Relaxed structures: Fm-3m Ca(100) on Pnma Cr3C2(001)

2 cells of Ca(100) on 2 of Cr3C2(001), with [010] along [100]; the film is strained by +0.4% and −2.2% in the plane and +1.1% along its normal. The learned potential PET-MAD placed the film on the substrate, for up to three pairs of terminations. DFT then relaxed up to 6 Å on each side of the interface, with the rest of the substrate held and the rest of the film rigid, and the same atoms of each slab alone.

The interface (C16Ca10Cr24), relaxed in r2SCAN+rVV10:
50
Lattice="0 5.4321 0 -5.5796 0 0 0 0 38.4" pbc="T T F"
C -3.492 3.154 7.51
C -0.702 3.154 7.51
Cr -4.886 1.8 7.671
Cr -2.096 1.8 7.671
Cr -4.885 4.395 8.053
Cr -2.095 4.395 8.053
C -3.49 0.463 8.241
C -0.7 0.463 8.241
Cr -3.487 2.804 9.599
Cr -0.698 2.804 9.599
Cr -4.885 0.763 9.815
Cr -2.095 0.763 9.815
C -4.883 4.19 10.044
C -2.093 4.19 10.044
C -3.489 1.323 11.178
C -0.699 1.323 11.178
Cr -3.49 4.733 11.398
Cr -0.7 4.733 11.398
Cr -4.884 2.659 11.776
Cr -2.094 2.659 11.776
C -4.883 4.902 12.922
C -2.095 4.902 12.922
Cr -3.489 1.021 13.203
Cr -0.699 1.019 13.205
Cr -3.489 3.735 13.731
Cr -0.699 3.739 13.726
C -4.884 2.178 14.027
C -2.094 2.178 14.027
Cr -4.879 5.416 15.155
Cr -2.099 5.417 15.155
Cr -3.489 2.066 15.577
Cr -0.7 2.078 15.559
C -0.699 4.067 15.748
C -3.489 4.036 15.752
C -4.861 1.401 16.856
C -2.118 1.404 16.86
Cr -4.913 3.493 17.037
Cr -2.065 3.496 17.036
Cr -0.7 0.146 17.232
Cr -3.49 5.428 17.234
Ca -3.47 1.976 19.328
Ca -0.677 4.557 19.907
Ca -0.678 1.9 22.629
Ca -3.468 4.629 22.593
Ca -3.467 1.909 25.399
Ca -0.678 4.625 25.399
Ca -0.677 1.907 28.193
Ca -3.466 4.623 28.193
Ca -3.462 1.906 30.911
Ca -0.672 4.622 30.911

The strained slab of Fm-3m Ca(100) alone (Ca10), relaxed in r2SCAN+rVV10:
10
Lattice="0 5.4321 0 -5.5796 0 0 0 0 25.6" pbc="T T F"
Ca -3.459 1.934 7.289
Ca -0.669 4.65 7.289
Ca -0.674 1.935 10.007
Ca -3.463 4.651 10.007
Ca -3.465 1.938 12.8
Ca -0.675 4.654 12.8
Ca -0.674 1.936 15.594
Ca -3.464 4.652 15.594
Ca -3.459 1.934 18.311
Ca -0.67 4.65 18.311

The interface (C16Ca10Cr24), relaxed in r2SCAN+rVV10:
50
Lattice="0 5.4321 0 -5.5796 0 0 0 0 38.4" pbc="T T F"
Cr -4.88 5.384 7.594
Cr -2.09 5.384 7.594
Cr -3.491 1.985 7.769
Cr -0.701 1.985 7.769
C -3.486 4.061 8.02
C -0.696 4.061 8.02
C -4.884 1.438 9.049
C -2.095 1.438 9.049
Cr -4.881 3.42 9.262
Cr -2.092 3.42 9.262
Cr -3.487 0.064 9.649
Cr -0.697 0.064 9.649
C -3.486 3.276 10.829
C -0.697 3.276 10.829
Cr -4.882 1.73 11.096
Cr -2.092 1.73 11.096
Cr -4.882 4.431 11.634
Cr -2.093 4.431 11.634
C -3.487 0.556 11.899
C -0.697 0.556 11.899
Cr -3.486 2.809 13.081
Cr -0.698 2.809 13.081
Cr -4.882 0.751 13.421
Cr -2.092 0.75 13.418
C -4.882 4.164 13.654
C -2.092 4.158 13.655
C -3.485 1.316 14.758
C -0.7 1.316 14.758
Cr -3.482 4.719 15.015
Cr -0.703 4.719 15.015
Cr -4.882 2.679 15.22
Cr -2.092 2.66 15.229
C -4.882 5.031 16.507
C -2.093 5.052 16.596
Cr -3.5 1.083 16.771
Cr -0.685 1.083 16.771
Cr -3.476 3.706 17.194
Cr -0.709 3.706 17.193
C -4.882 2.36 17.273
C -2.092 2.328 17.38
Ca -2.096 0.14 19.321
Ca -4.888 2.61 19.701
Ca -2.1 2.728 22.475
Ca -4.89 5.427 22.485
Ca -2.1 0.007 25.271
Ca -4.89 2.723 25.271
Ca -4.889 0.005 28.065
Ca -2.099 2.721 28.065
Ca -2.095 0.004 30.783
Ca -4.885 2.72 30.783
